Relaxed structures from a DFT study of a vacancy of Ge next to interstitial F in Ge (Fd-3m)

They can include metastable forms and reference structures, such as a clean host or a free molecule. Learned potentials proposed many of the starting structures, and made any amorphous part.

A periodic cell (FGe215, net moment 1 μB), relaxed in HSE06:
216
Lattice="-16.9712 0.0001 0 -0.0001 16.9732 0 0 0 -16.9735" pbc="T T T"
Ge -16.263 0.701 -16.266
Ge -10.621 0.729 -16.266
Ge -4.957 0.705 -16.263
Ge -13.449 3.545 -16.277
Ge -2.12 3.53 -16.268
Ge -7.763 3.551 -16.256
Ge -16.289 6.342 -16.313
Ge -10.608 6.368 -16.265
Ge -13.454 9.186 -16.277
Ge -7.771 9.193 -16.253
Ge -16.291 12.003 -16.288
Ge -10.612 12.013 -16.265
Ge -5.041 12.127 -16.257
Ge -13.438 14.847 -16.267
Ge -7.821 14.888 -16.263
Ge -2.128 14.861 -16.259
Ge -4.88 6.372 -16.248
F -2.634 10.001 -15.756
Ge -0.999 7.76 -15.217
Ge -12.038 2.138 -14.852
Ge -0.712 2.113 -14.855
Ge -14.872 4.956 -14.86
Ge -12.033 7.781 -14.859
Ge -6.35 7.768 -14.86
Ge -14.894 10.589 -14.872
Ge -12.041 13.418 -14.854
Ge -0.714 13.437 -14.86
Ge -14.851 16.262 -14.851
Ge -6.383 2.105 -14.845
Ge -3.565 4.893 -14.822
Ge -9.194 4.956 -14.849
Ge -9.197 10.605 -14.846
Ge -6.43 13.506 -14.82
Ge -9.234 16.281 -14.842
Ge -3.545 16.271 -14.843
Ge -3.743 10.869 -14.645
Ge -16.465 9.152 -13.646
Ge -13.465 6.377 -13.452
Ge -2.139 6.372 -13.508
Ge -13.442 0.711 -13.439
Ge -7.807 0.708 -13.427
Ge -2.124 0.705 -13.43
Ge -16.275 3.536 -13.446
Ge -10.621 3.549 -13.438
Ge -4.973 3.494 -13.414
Ge -7.771 6.364 -13.437
Ge -10.616 9.189 -13.438
Ge -4.992 9.186 -13.395
Ge -13.465 11.997 -13.446
Ge -7.801 12.031 -13.424
Ge -16.268 14.846 -13.441
Ge -10.632 14.841 -13.435
Ge -4.972 14.883 -13.415
Ge -2.131 12.127 -13.347
Ge -0.719 4.969 -12.056
Ge -14.964 7.798 -12.132
Ge -0.733 10.585 -12.064
Ge -14.857 2.126 -12.025
Ge -9.21 2.133 -12.016
Ge -3.543 2.105 -12.004
Ge -6.369 4.943 -12.018
Ge -12.04 4.966 -12.028
Ge -9.192 7.78 -12.025
Ge -3.528 7.768 -12.038
Ge -12.039 10.6 -12.029
Ge -6.392 10.622 -11.995
Ge -14.859 13.426 -12.029
Ge -9.215 13.438 -12.009
Ge -3.567 13.506 -11.957
Ge -12.034 16.266 -12.021
Ge -6.387 16.284 -12
Ge -0.71 16.262 -12.021
Ge -13.498 9.183 -10.666
Ge -16.269 0.709 -10.612
Ge -10.617 0.706 -10.607
Ge -4.96 0.708 -10.58
Ge -13.442 3.54 -10.613
Ge -7.788 3.541 -10.598
Ge -2.131 3.551 -10.624
Ge -16.282 6.375 -10.635
Ge -10.613 6.369 -10.613
Ge -4.95 6.364 -10.616
Ge -7.795 9.195 -10.592
Ge -2.134 9.193 -10.616
Ge -16.277 11.997 -10.635
Ge -10.627 12.015 -10.602
Ge -4.963 12.031 -10.586
Ge -13.447 14.846 -10.611
Ge -7.792 14.849 -10.595
Ge -2.124 14.888 -10.566
Ge -12.028 2.123 -9.195
Ge -6.371 2.133 -9.176
Ge -0.712 2.132 -9.207
Ge -14.857 4.962 -9.211
Ge -9.2 4.958 -9.187
Ge -3.539 4.956 -9.193
Ge -12.047 7.785 -9.223
Ge -6.362 7.78 -9.195
Ge -0.715 7.781 -9.201
Ge -14.862 10.601 -9.206
Ge -9.204 10.61 -9.182
Ge -3.541 10.604 -9.19
Ge -12.032 13.437 -9.191
Ge -6.378 13.438 -9.171
Ge -0.715 13.417 -9.206
Ge -14.858 16.263 -9.197
Ge -9.201 16.269 -9.185
Ge -3.546 16.281 -9.153
Ge -13.439 0.702 -7.783
Ge -7.78 0.706 -7.77
Ge -2.121 0.729 -7.766
Ge -16.266 3.54 -7.793
Ge -10.607 3.534 -7.779
Ge -4.949 3.549 -7.766
Ge -13.435 6.365 -7.791
Ge -7.773 6.369 -7.773
Ge -2.122 6.367 -7.778
Ge -16.268 9.188 -7.782
Ge -10.609 9.186 -7.778
Ge -4.949 9.188 -7.771
Ge -13.442 12.013 -7.785
Ge -7.785 12.015 -7.759
Ge -2.123 12.013 -7.774
Ge -16.268 14.835 -7.793
Ge -10.612 14.848 -7.775
Ge -4.952 14.841 -7.754
Ge -14.849 2.122 -6.376
Ge -9.192 2.123 -6.358
Ge -0.704 4.948 -6.371
Ge -12.016 4.953 -6.371
Ge -14.845 7.776 -6.372
Ge -3.528 7.781 -6.354
Ge -12.016 10.606 -6.371
Ge -0.708 10.598 -6.36
Ge -14.853 13.43 -6.367
Ge -9.196 13.437 -6.354
Ge -12.024 16.265 -6.363
Ge -6.366 16.266 -6.352
Ge -0.708 16.254 -6.378
Ge -3.535 2.138 -6.348
Ge -6.359 4.966 -6.346
Ge -9.164 7.785 -6.34
Ge -6.358 10.6 -6.347
Ge -3.534 13.418 -6.346
Ge -16.26 0.691 -4.97
Ge -13.426 3.531 -4.96
Ge -16.252 6.353 -4.961
Ge -10.595 6.365 -4.951
Ge -13.424 9.188 -4.962
Ge -13.434 14.841 -4.952
Ge -10.603 0.702 -4.947
Ge -4.948 0.711 -4.944
Ge -7.774 3.54 -4.944
Ge -2.111 3.545 -4.937
Ge -4.935 6.376 -4.921
Ge -7.721 9.183 -4.888
Ge -2.111 9.185 -4.932
Ge -16.267 12.018 -4.947
Ge -10.602 12.013 -4.944
Ge -4.941 11.997 -4.921
Ge -7.775 14.846 -4.939
Ge -2.121 14.847 -4.948
Ge -0.703 2.095 -3.554
Ge -14.833 10.608 -3.553
Ge -12.011 2.122 -3.536
Ge -6.362 2.125 -3.529
Ge -14.84 4.936 -3.545
Ge -9.176 4.961 -3.528
Ge -3.527 4.956 -3.514
Ge -12.014 7.776 -3.541
Ge -0.688 7.755 -3.54
Ge -9.181 10.601 -3.524
Ge -3.515 10.589 -3.492
Ge -12.019 13.43 -3.533
Ge -6.358 13.426 -3.527
Ge -0.704 13.435 -3.526
Ge -14.844 16.263 -3.542
Ge -9.189 16.262 -3.528
Ge -3.537 16.262 -3.535
Ge -6.255 7.797 -3.422
Ge -16.233 3.479 -2.152
Ge -13.416 0.691 -2.126
Ge -7.775 0.708 -2.117
Ge -2.122 0.701 -2.123
Ge -10.594 3.54 -2.12
Ge -4.942 3.536 -2.111
Ge -2.074 6.342 -2.097
Ge -13.425 6.353 -2.134
Ge -7.752 6.374 -2.104
Ge -16.237 9.178 -2.148
Ge -10.604 9.188 -2.118
Ge -13.439 12.019 -2.118
Ge -7.751 11.997 -2.108
Ge -2.099 12.003 -2.095
Ge -10.594 14.834 -2.118
Ge -4.946 14.845 -2.118
Ge -16.262 14.854 -2.124
Ge -4.742 9.152 -1.921
Ge -14.832 2.095 -0.712
Ge -9.18 2.132 -0.702
Ge -3.533 2.112 -0.702
Ge -12.016 4.948 -0.71
Ge -0.666 4.877 -0.748
Ge -6.331 4.969 -0.695
Ge -14.846 7.755 -0.727
Ge -9.185 7.781 -0.699
Ge -0.698 10.537 -0.717
Ge -12.027 10.599 -0.707
Ge -6.323 10.585 -0.681
Ge -14.86 13.435 -0.711
Ge -9.181 13.417 -0.7
Ge -3.527 13.437 -0.7
Ge -12.008 16.254 -0.706
Ge -6.366 16.262 -0.704
Ge -0.707 16.263 -0.707
Ge -3.172 7.759 -0.417

A periodic cell (FGe215, charge +1), relaxed in HSE06:
216
Lattice="-16.9712 0.0001 0 -0.0001 16.9732 0 0 0 -16.9735" pbc="T T T"
F -1.85 10.263 -16.539
Ge -16.255 0.708 -16.269
Ge -10.596 0.725 -16.269
Ge -4.955 0.705 -16.268
Ge -13.448 3.548 -16.276
Ge -7.767 3.544 -16.258
Ge -2.122 3.525 -16.266
Ge -16.322 6.355 -16.28
Ge -10.608 6.367 -16.267
Ge -13.444 9.192 -16.276
Ge -7.772 9.187 -16.261
Ge -10.607 12.014 -16.27
Ge -16.179 12.118 -16.259
Ge -4.966 12.057 -16.322
Ge -13.401 14.882 -16.266
Ge -7.783 14.853 -16.278
Ge -2.115 14.878 -16.273
Ge -4.914 6.334 -16.24
Ge -1.02 7.76 -15.121
Ge -12.027 2.133 -14.855
Ge -0.708 2.112 -14.856
Ge -14.876 4.957 -14.852
Ge -9.196 4.951 -14.853
Ge -6.372 7.741 -14.867
Ge -12.029 7.78 -14.859
Ge -14.879 10.589 -14.867
Ge -9.196 10.597 -14.855
Ge -12.032 13.42 -14.858
Ge -0.689 13.476 -14.866
Ge -14.84 16.272 -14.854
Ge -9.205 16.256 -14.851
Ge -3.536 16.274 -14.852
Ge -6.381 2.1 -14.849
Ge -3.57 4.878 -14.817
Ge -6.372 13.45 -14.835
Ge -3.676 10.773 -14.712
Ge -16.44 9.15 -13.622
Ge -2.147 6.334 -13.474
Ge -13.456 6.371 -13.452
Ge -13.43 0.712 -13.439
Ge -7.796 0.694 -13.435
Ge -2.12 0.705 -13.433
Ge -16.268 3.526 -13.442
Ge -10.614 3.542 -13.439
Ge -4.977 3.484 -13.411
Ge -7.783 6.352 -13.429
Ge -4.952 9.128 -13.435
Ge -10.612 9.187 -13.44
Ge -13.454 12.002 -13.444
Ge -7.784 12.016 -13.445
Ge -2.066 12.057 -13.421
Ge -10.618 14.835 -13.442
Ge -16.252 14.867 -13.429
Ge -4.951 14.864 -13.437
Ge -14.943 7.789 -12.122
Ge -14.846 2.122 -12.022
Ge -9.202 2.123 -12.022
Ge -3.539 2.1 -12.006
Ge -6.37 4.936 -12.017
Ge -0.705 4.949 -12.041
Ge -12.033 4.96 -12.028
Ge -3.521 7.741 -12.016
Ge -9.197 7.774 -12.024
Ge -12.03 10.6 -12.03
Ge -6.359 10.621 -12.028
Ge -0.703 10.572 -12.046
Ge -14.849 13.43 -12.028
Ge -9.197 13.431 -12.021
Ge -3.553 13.45 -12.015
Ge -12.021 16.262 -12.027
Ge -6.373 16.267 -12.014
Ge -0.702 16.272 -12.019
Ge -13.486 9.184 -10.663
Ge -16.261 0.713 -10.605
Ge -10.61 0.704 -10.611
Ge -4.953 0.694 -10.591
Ge -13.438 3.542 -10.61
Ge -7.786 3.532 -10.601
Ge -2.13 3.544 -10.62
Ge -16.275 6.374 -10.632
Ge -10.614 6.366 -10.607
Ge -4.959 6.352 -10.604
Ge -7.775 9.181 -10.612
Ge -2.127 9.187 -10.615
Ge -16.262 12.003 -10.627
Ge -10.612 12.012 -10.612
Ge -4.943 12.016 -10.603
Ge -13.434 14.847 -10.614
Ge -7.781 14.844 -10.606
Ge -2.11 14.853 -10.604
Ge -12.022 2.123 -9.198
Ge -6.365 2.123 -9.185
Ge -0.705 2.139 -9.205
Ge -14.852 4.964 -9.206
Ge -9.198 4.951 -9.189
Ge -3.535 4.95 -9.191
Ge -12.046 7.783 -9.216
Ge -6.363 7.774 -9.19
Ge -0.709 7.778 -9.199
Ge -14.851 10.598 -9.204
Ge -9.191 10.605 -9.196
Ge -3.533 10.597 -9.191
Ge -12.018 13.435 -9.199
Ge -6.366 13.431 -9.19
Ge -0.706 13.417 -9.206
Ge -14.847 16.263 -9.199
Ge -9.192 16.266 -9.195
Ge -3.537 16.256 -9.182
Ge -13.434 0.707 -7.785
Ge -7.777 0.704 -7.777
Ge -2.119 0.725 -7.791
Ge -10.607 3.534 -7.779
Ge -4.949 3.542 -7.772
Ge -16.265 3.55 -7.786
Ge -13.44 6.372 -7.78
Ge -7.78 6.366 -7.772
Ge -2.121 6.367 -7.779
Ge -16.264 9.189 -7.783
Ge -10.609 9.187 -7.778
Ge -4.948 9.187 -7.775
Ge -13.43 12.014 -7.792
Ge -7.776 12.012 -7.775
Ge -2.119 12.014 -7.78
Ge -16.26 14.839 -7.796
Ge -10.604 14.85 -7.783
Ge -4.946 14.835 -7.769
Ge -14.844 2.132 -6.379
Ge -9.189 2.123 -6.365
Ge -3.532 2.133 -6.359
Ge -12.016 4.957 -6.371
Ge -6.36 4.96 -6.354
Ge -0.705 4.958 -6.362
Ge -14.855 7.781 -6.358
Ge -3.529 7.78 -6.357
Ge -12.026 10.605 -6.361
Ge -6.357 10.6 -6.356
Ge -0.703 10.603 -6.365
Ge -14.839 13.432 -6.377
Ge -9.188 13.435 -6.369
Ge -3.53 13.42 -6.355
Ge -12.016 16.269 -6.371
Ge -6.36 16.262 -6.366
Ge -0.699 16.276 -6.399
Ge -9.171 7.783 -6.34
Ge -16.255 0.707 -4.975
Ge -10.601 0.707 -4.952
Ge -4.949 0.712 -4.956
Ge -13.428 3.541 -4.959
Ge -16.258 12.025 -4.961
Ge -10.595 12.014 -4.957
Ge -13.425 14.848 -4.961
Ge -7.773 14.847 -4.952
Ge -2.122 14.882 -4.985
Ge -7.777 3.542 -4.949
Ge -2.112 3.548 -4.939
Ge -16.266 6.367 -4.938
Ge -10.607 6.372 -4.946
Ge -4.935 6.37 -4.93
Ge -13.451 9.199 -4.935
Ge -7.724 9.184 -4.9
Ge -2.112 9.191 -4.942
Ge -4.944 12.002 -4.932
Ge -0.701 2.106 -3.554
Ge -0.68 13.496 -3.591
Ge -14.83 16.281 -3.556
Ge -12.008 2.132 -3.542
Ge -6.365 2.122 -3.54
Ge -14.846 4.944 -3.54
Ge -9.181 4.964 -3.534
Ge -3.536 4.957 -3.51
Ge -12.029 7.781 -3.532
Ge -0.726 7.763 -3.516
Ge -14.878 10.613 -3.508
Ge -9.183 10.598 -3.535
Ge -3.521 10.589 -3.507
Ge -12.01 13.432 -3.547
Ge -6.359 13.43 -3.537
Ge -9.188 16.263 -3.54
Ge -3.534 16.272 -3.547
Ge -6.266 7.789 -3.444
Ge -2.129 12.118 -2.207
Ge -13.411 0.707 -2.131
Ge -7.782 0.713 -2.125
Ge -2.119 0.708 -2.131
Ge -16.241 3.496 -2.145
Ge -4.945 3.526 -2.118
Ge -10.6 3.55 -2.121
Ge -13.448 6.367 -2.121
Ge -7.755 6.374 -2.111
Ge -2.108 6.354 -2.064
Ge -16.304 9.178 -2.082
Ge -10.604 9.189 -2.122
Ge -13.425 12.025 -2.128
Ge -7.76 12.003 -2.125
Ge -10.591 14.839 -2.126
Ge -16.246 14.878 -2.14
Ge -4.959 14.866 -2.134
Ge -4.766 9.15 -1.946
Ge -0.622 10.851 -0.793
Ge -14.832 2.107 -0.714
Ge -9.182 2.139 -0.709
Ge -3.532 2.112 -0.707
Ge -6.347 4.95 -0.71
Ge -0.681 4.891 -0.734
Ge -12.025 4.958 -0.709
Ge -14.87 7.764 -0.689
Ge -9.188 7.778 -0.706
Ge -12.022 10.603 -0.712
Ge -6.342 10.572 -0.712
Ge -9.181 13.417 -0.709
Ge -14.795 13.496 -0.735
Ge -3.522 13.477 -0.725
Ge -11.988 16.276 -0.716
Ge -6.369 16.272 -0.713
Ge -0.695 16.278 -0.719
Ge -3.266 7.76 -0.395

A periodic cell (FGe215, charge -2, net moment 1 μB), relaxed in HSE06:
216
Lattice="-16.9712 0.0001 0 -0.0001 16.9732 0 0 0 -16.9735" pbc="T T T"
Ge -1.797 9.393 -16.46
Ge -16.353 11.637 -16.521
Ge -16.267 0.699 -16.269
Ge -10.612 0.696 -16.27
Ge -4.932 0.697 -16.268
Ge -13.434 3.533 -16.26
Ge -7.766 3.531 -16.268
Ge -2.113 3.552 -16.266
Ge -10.591 6.353 -16.259
Ge -4.926 6.397 -16.282
Ge -7.769 9.194 -16.264
Ge -10.613 12.015 -16.269
Ge -13.468 14.819 -16.292
Ge -7.77 14.843 -16.266
Ge -2.085 14.805 -16.268
Ge -16.257 6.382 -16.226
Ge -13.412 9.162 -16.229
Ge -4.917 11.98 -16.247
Ge -0.639 13.256 -14.998
Ge -12.024 2.11 -14.852
Ge -6.351 2.114 -14.854
Ge -0.705 2.122 -14.855
Ge -3.533 4.967 -14.853
Ge -0.763 7.804 -14.873
Ge -3.439 10.504 -14.93
Ge -14.854 10.595 -14.865
Ge -9.19 10.607 -14.852
Ge -12.038 13.429 -14.862
Ge -6.344 13.419 -14.861
Ge -14.859 16.239 -14.861
Ge -3.511 16.238 -14.864
Ge -9.192 16.257 -14.856
Ge -14.848 4.946 -14.844
Ge -9.18 4.938 -14.847
Ge -11.991 7.764 -14.834
Ge -6.353 7.777 -14.847
Ge -16.256 9.158 -13.453
Ge -4.927 9.21 -13.465
Ge -2.12 11.994 -13.493
Ge -16.293 14.771 -13.517
Ge -13.447 0.692 -13.444
Ge -7.776 0.703 -13.444
Ge -2.116 0.697 -13.445
Ge -16.261 3.531 -13.43
Ge -10.608 3.529 -13.437
Ge -4.941 3.54 -13.445
Ge -13.428 6.359 -13.429
Ge -7.773 6.365 -13.435
Ge -2.103 6.365 -13.435
Ge -10.591 9.189 -13.424
Ge -13.442 12.001 -13.447
Ge -7.771 12.02 -13.439
Ge -10.616 14.843 -13.449
Ge -4.938 14.84 -13.443
Ge -0.699 10.598 -12.054
Ge -0.695 16.227 -12.063
Ge -14.85 2.111 -12.021
Ge -9.189 2.118 -12.025
Ge -3.528 2.121 -12.03
Ge -12.018 4.945 -12.015
Ge -0.708 4.949 -12.019
Ge -6.355 4.952 -12.022
Ge -14.848 7.774 -12.016
Ge -9.18 7.776 -12.009
Ge -3.533 7.782 -12.036
Ge -12.023 10.603 -12.025
Ge -6.352 10.599 -12.033
Ge -14.859 13.426 -12.046
Ge -9.197 13.433 -12.033
Ge -3.51 13.416 -12.05
Ge -12.025 16.26 -12.029
Ge -6.359 16.261 -12.035
Ge -16.27 0.688 -10.623
Ge -10.61 0.705 -10.613
Ge -4.951 0.711 -10.62
Ge -13.439 3.533 -10.603
Ge -7.777 3.54 -10.61
Ge -2.118 3.54 -10.61
Ge -16.261 6.36 -10.602
Ge -10.608 6.367 -10.599
Ge -4.941 6.373 -10.61
Ge -13.435 9.19 -10.603
Ge -7.767 9.197 -10.601
Ge -2.113 9.196 -10.622
Ge -16.269 12.012 -10.622
Ge -10.614 12.02 -10.615
Ge -4.939 12.02 -10.625
Ge -13.448 14.844 -10.624
Ge -2.118 14.844 -10.625
Ge -7.782 14.852 -10.622
Ge -12.021 2.122 -9.192
Ge -6.361 2.126 -9.197
Ge -0.7 2.136 -9.206
Ge -14.851 4.951 -9.181
Ge -9.189 4.954 -9.189
Ge -3.529 4.959 -9.191
Ge -12.024 7.782 -9.18
Ge -6.352 7.783 -9.184
Ge -0.706 7.785 -9.192
Ge -14.854 10.609 -9.193
Ge -9.207 10.605 -9.203
Ge -3.529 10.607 -9.2
Ge -12.032 13.435 -9.202
Ge -6.362 13.437 -9.216
Ge -0.703 13.435 -9.202
Ge -14.851 16.261 -9.198
Ge -9.194 16.266 -9.2
Ge -3.531 16.271 -9.213
Ge -13.442 0.71 -7.78
Ge -7.783 0.715 -7.785
Ge -2.127 0.738 -7.809
Ge -10.61 3.543 -7.776
Ge -4.951 3.549 -7.78
Ge -16.27 3.553 -7.758
Ge -13.447 6.375 -7.762
Ge -7.776 6.374 -7.773
Ge -2.116 6.374 -7.768
Ge -16.267 9.199 -7.769
Ge -10.613 9.2 -7.766
Ge -4.933 9.197 -7.768
Ge -13.44 12.024 -7.776
Ge -7.796 12.031 -7.81
Ge -2.119 12.025 -7.783
Ge -16.263 14.847 -7.779
Ge -10.618 14.855 -7.788
Ge -4.957 14.863 -7.802
Ge -14.851 2.128 -6.357
Ge -9.194 2.13 -6.363
Ge -3.53 2.142 -6.367
Ge -12.025 4.959 -6.357
Ge -6.358 4.964 -6.358
Ge -9.193 7.785 -6.354
Ge -6.399 10.61 -6.402
Ge -0.71 10.618 -6.352
Ge -14.856 13.429 -6.35
Ge -9.199 13.441 -6.378
Ge -3.547 13.451 -6.389
Ge -12.029 16.269 -6.366
Ge -6.365 16.276 -6.373
Ge -0.703 16.315 -6.412
Ge -0.696 4.993 -6.324
Ge -14.859 7.791 -6.336
Ge -3.511 7.793 -6.335
Ge -12.036 10.609 -6.349
Ge -10.618 0.718 -4.952
Ge -4.957 0.73 -4.959
Ge -10.604 12.026 -4.955
Ge -5.011 12.043 -5.008
Ge -7.794 14.867 -4.964
Ge -2.14 14.93 -5.027
Ge -16.263 0.709 -4.944
Ge -13.448 3.554 -4.941
Ge -7.781 3.551 -4.949
Ge -2.118 3.555 -4.941
Ge -16.293 6.447 -4.868
Ge -10.616 6.378 -4.94
Ge -4.938 6.373 -4.937
Ge -13.468 9.222 -4.915
Ge -7.771 9.195 -4.94
Ge -2.088 9.2 -4.903
Ge -16.255 12.006 -4.922
Ge -13.434 14.849 -4.945
Ge -3.632 10.605 -3.616
Ge -0.706 13.549 -3.644
Ge -12.031 2.132 -3.532
Ge -6.362 2.145 -3.533
Ge -0.703 2.132 -3.532
Ge -14.859 4.976 -3.522
Ge -9.197 4.962 -3.53
Ge -3.51 4.98 -3.512
Ge -12.037 7.791 -3.526
Ge -6.344 7.791 -3.516
Ge -9.196 10.608 -3.534
Ge -12.01 13.437 -3.534
Ge -6.389 13.451 -3.548
Ge -14.856 16.254 -3.526
Ge -9.199 16.282 -3.538
Ge -3.546 16.291 -3.547
Ge -0.642 7.927 -3.355
Ge -14.902 10.573 -3.437
Ge -2.392 12.311 -2.417
Ge -13.44 0.706 -2.12
Ge -7.793 0.736 -2.127
Ge -2.118 0.712 -2.121
Ge -10.612 3.543 -2.117
Ge -16.269 3.552 -2.108
Ge -4.939 3.554 -2.117
Ge -13.439 6.374 -2.098
Ge -7.771 6.369 -2.117
Ge -2.12 6.423 -2.09
Ge -10.613 9.199 -2.112
Ge -4.917 9.179 -2.079
Ge -13.436 12.037 -2.131
Ge -7.781 12.023 -2.12
Ge -16.253 14.825 -2.101
Ge -10.604 14.858 -2.123
Ge -5.003 14.903 -2.138
Ge -16.342 9.44 -1.742
F -1.267 11.314 -1.476
Ge -14.854 2.123 -0.705
Ge -9.203 2.13 -0.702
Ge -3.528 2.13 -0.704
Ge -12.021 4.952 -0.7
Ge -6.352 4.963 -0.696
Ge -0.699 4.984 -0.695
Ge -14.848 7.79 -0.687
Ge -9.189 7.782 -0.704
Ge -12.04 10.604 -0.701
Ge -6.356 10.613 -0.71
Ge -14.904 13.339 -0.665
Ge -9.196 13.437 -0.705
Ge -3.621 13.508 -0.699
Ge -12.035 16.253 -0.706
Ge -6.394 16.3 -0.707
Ge -0.709 16.255 -0.715
Ge -3.438 7.864 -0.601
